Relaxed surfaces of AlSi4Fe5 (Immm)

Miller indices refer to the conventional cell with roughly a = 3.9 Å, b = 19.4 Å, c = 5.5 Å. A slab's termination, or an adsorbate's site, needn't be the most stable one. Unless it was free, the lattice is the bulk crystal's, which may come from another functional.

A (010) slab (2 Al, 10 Fe and 8 Si atoms), relaxed in RPBE:
20
Lattice="3.9433 0 0 0 5.5818 0 0 0 22.1259" pbc="T T F"
Si 1.972 0 7.042
Fe 0 1.364 7.102
Si 1.972 2.791 7.138
Fe 0 4.218 7.102
Si 0 0 9.056
Fe 1.972 1.345 9.115
Al 0 2.791 9.071
Fe 1.972 4.237 9.115
Si 1.972 0 11.063
Fe 0 1.351 11.063
Si 1.972 2.791 11.063
Fe 0 4.231 11.063
Fe 1.972 1.345 13.011
Fe 1.972 4.237 13.011
Si 0 0 13.07
Al 0 2.791 13.055
Fe 0 1.364 15.024
Si 1.972 2.791 14.988
Fe 0 4.218 15.024
Si 1.972 0 15.084

A (010) slab with H added as an adsorbate (4 Al, 20 Fe, 1 H and 16 Si atoms), relaxed in RPBE with the first 24 atoms held:
41
Lattice="3.9433 5.5818 0 -3.9433 5.5818 0 0 0 22.1259" pbc="T T F"
Si -1.972 5.582 5.792
Si 1.972 5.582 5.792
Fe 0 1.364 5.852
Si -1.972 2.791 5.888
Si 1.972 2.791 5.888
Fe 0 4.218 5.852
Fe 0 6.946 5.852
Fe 0 9.799 5.852
Si 0 0 7.806
Al 0 2.791 7.821
Si 0 5.582 7.806
Al 0 8.373 7.821
Fe -1.972 4.237 7.865
Fe 1.972 4.237 7.865
Fe -1.972 6.927 7.865
Fe 1.972 6.927 7.865
Fe 0 1.351 9.813
Si -1.972 2.791 9.813
Si 1.972 2.791 9.813
Fe 0 4.231 9.813
Si -1.972 5.582 9.813
Si 1.972 5.582 9.813
Fe 0 6.933 9.813
Fe 0 9.813 9.813
Al -0.01 2.791 11.786
Fe -1.974 4.243 11.767
Fe 1.974 4.234 11.773
Si -0.001 5.587 11.815
Fe -1.969 6.93 11.773
Fe 1.97 6.921 11.767
Al 0.005 8.373 11.798
Si -0.001 11.159 11.815
Si -1.935 2.791 13.705
Si 1.9 2.791 13.684
Fe -0.001 1.338 13.759
Fe -0.001 4.244 13.759
Fe 0.008 6.991 13.808
Fe 0.008 9.754 13.808
Si -1.973 5.587 13.865
Si 1.97 5.577 13.865
H -0.512 8.373 14.78

A (010) slab with H added as an adsorbate (4 Al, 20 Fe, 1 H and 16 Si atoms), relaxed in RPBE with the first 24 atoms held:
41
Lattice="3.9433 5.5818 0 -3.9433 5.5818 0 0 0 22.1259" pbc="T T F"
Si -1.972 5.582 5.792
Si 1.972 5.582 5.792
Fe 0 1.364 5.852
Si -1.972 2.791 5.888
Si 1.972 2.791 5.888
Fe 0 4.218 5.852
Fe 0 6.946 5.852
Fe 0 9.799 5.852
Si 0 0 7.806
Al 0 2.791 7.821
Si 0 5.582 7.806
Al 0 8.373 7.821
Fe -1.972 4.237 7.865
Fe 1.972 4.237 7.865
Fe -1.972 6.927 7.865
Fe 1.972 6.927 7.865
Fe 0 1.351 9.813
Si -1.972 2.791 9.813
Si 1.972 2.791 9.813
Fe 0 4.231 9.813
Si -1.972 5.582 9.813
Si 1.972 5.582 9.813
Fe 0 6.933 9.813
Fe 0 9.813 9.813
Al 0 2.804 11.805
Fe -1.973 4.234 11.764
Fe 1.972 4.235 11.764
Si -0.001 5.582 11.821
Fe -1.984 6.925 11.766
Fe 1.982 6.926 11.766
Al -0.001 8.37 11.8
Si 0 11.144 11.818
Si 1.964 2.782 13.736
Si 1.977 8.362 13.736
Fe -0.003 1.377 13.806
Fe 0.001 4.234 13.778
Si -1.981 5.599 13.833
Si 1.978 5.604 13.833
Fe -0.002 6.948 13.757
Fe 0 9.785 13.772
H -0.088 1.404 15.333

A (010) slab with CH3 added as an adsorbate (4 Al, 1 C, 20 Fe, 3 H and 16 Si atoms), relaxed in RPBE with the first 24 atoms held:
44
Lattice="3.9433 5.5818 0 -3.9433 5.5818 0 0 0 22.1259" pbc="T T F"
Si -1.972 5.582 5.792
Si 1.972 5.582 5.792
Fe 0 1.364 5.852
Si -1.972 2.791 5.888
Si 1.972 2.791 5.888
Fe 0 4.218 5.852
Fe 0 6.946 5.852
Fe 0 9.799 5.852
Si 0 0 7.806
Al 0 2.791 7.821
Si 0 5.582 7.806
Al 0 8.373 7.821
Fe -1.972 4.237 7.865
Fe 1.972 4.237 7.865
Fe -1.972 6.927 7.865
Fe 1.972 6.927 7.865
Fe 0 1.351 9.813
Si -1.972 2.791 9.813
Si 1.972 2.791 9.813
Fe 0 4.231 9.813
Si -1.972 5.582 9.813
Si 1.972 5.582 9.813
Fe 0 6.933 9.813
Fe 0 9.813 9.813
Si 0 0.005 11.832
Al 0 2.796 11.828
Fe -1.966 4.244 11.772
Fe 1.965 4.244 11.772
Si 0 5.583 11.8
Fe -1.984 6.922 11.77
Fe 1.984 6.922 11.77
Al 0 8.366 11.781
Fe 0 6.874 13.744
Si -1.901 8.365 13.661
Si 1.9 8.365 13.66
Fe -0.001 9.81 13.749
Fe 0 1.45 13.876
Fe -0.001 4.106 13.926
Si -1.977 5.572 13.862
Si 1.976 5.573 13.861
H -0.002 1.784 15.735
C -0.009 2.93 15.672
H -0.911 3.208 16.231
H 0.889 3.217 16.234

A (010) slab with CH3 added as an adsorbate (4 Al, 1 C, 20 Fe, 3 H and 16 Si atoms), relaxed in RPBE with the first 24 atoms held:
44
Lattice="3.9433 5.5818 0 -3.9433 5.5818 0 0 0 22.1259" pbc="T T F"
Si -1.972 5.582 5.792
Si 1.972 5.582 5.792
Fe 0 1.364 5.852
Si -1.972 2.791 5.888
Si 1.972 2.791 5.888
Fe 0 4.218 5.852
Fe 0 6.946 5.852
Fe 0 9.799 5.852
Si 0 0 7.806
Al 0 2.791 7.821
Si 0 5.582 7.806
Al 0 8.373 7.821
Fe -1.972 4.237 7.865
Fe 1.972 4.237 7.865
Fe -1.972 6.927 7.865
Fe 1.972 6.927 7.865
Fe 0 1.351 9.813
Si -1.972 2.791 9.813
Si 1.972 2.791 9.813
Fe 0 4.231 9.813
Si -1.972 5.582 9.813
Si 1.972 5.582 9.813
Fe 0 6.933 9.813
Fe 0 9.813 9.813
Al -0.01 2.791 11.781
Fe -1.981 4.246 11.764
Fe 1.976 4.227 11.778
Si -0.001 5.584 11.82
Si 3.942 5.58 11.82
Fe -1.968 6.936 11.778
Fe 1.962 6.918 11.764
Al 0.003 8.373 11.805
Si -1.912 2.791 13.678
Si 1.927 2.791 13.725
Fe 0.007 1.349 13.75
Fe 0.007 4.233 13.75
Si -1.966 5.59 13.822
Si 1.977 5.574 13.822
Fe 0.033 7.001 13.831
Fe 0.033 9.745 13.831
C -0.703 8.373 15.442
H -0.103 7.473 15.755
H -0.103 9.273 15.755
H -1.614 8.373 16.058

A (010) slab with CH3 added as an adsorbate (4 Al, 1 C, 20 Fe, 3 H and 16 Si atoms), relaxed in RPBE with the first 24 atoms held:
44
Lattice="3.9433 5.5818 0 -3.9433 5.5818 0 0 0 22.1259" pbc="T T F"
Si -1.972 5.582 5.792
Si 1.972 5.582 5.792
Fe 0 1.364 5.852
Si -1.972 2.791 5.888
Si 1.972 2.791 5.888
Fe 0 4.218 5.852
Fe 0 6.946 5.852
Fe 0 9.799 5.852
Si 0 0 7.806
Al 0 2.791 7.821
Si 0 5.582 7.806
Al 0 8.373 7.821
Fe -1.972 4.237 7.865
Fe 1.972 4.237 7.865
Fe -1.972 6.927 7.865
Fe 1.972 6.927 7.865
Fe 0 1.351 9.813
Si -1.972 2.791 9.813
Si 1.972 2.791 9.813
Fe 0 4.231 9.813
Si -1.972 5.582 9.813
Si 1.972 5.582 9.813
Fe 0 6.933 9.813
Fe 0 9.813 9.813
Al 0 2.79 11.822
Fe -1.972 4.234 11.759
Fe 1.972 4.234 11.759
Si 0 5.582 11.816
Fe -1.988 6.925 11.767
Fe 1.988 6.925 11.767
Al 0 8.368 11.794
Si 0 11.155 11.836
Si -1.968 8.375 13.721
Si 1.968 8.375 13.721
Fe 0 4.232 13.773
Si -1.97 5.587 13.809
Si 1.97 5.587 13.809
Fe 0 6.947 13.75
Fe 0 9.783 13.765
Fe 0 1.37 13.911
C 0 1.334 16.014
H 0 0.306 16.395
H -0.892 1.852 16.385
H 0.892 1.852 16.385
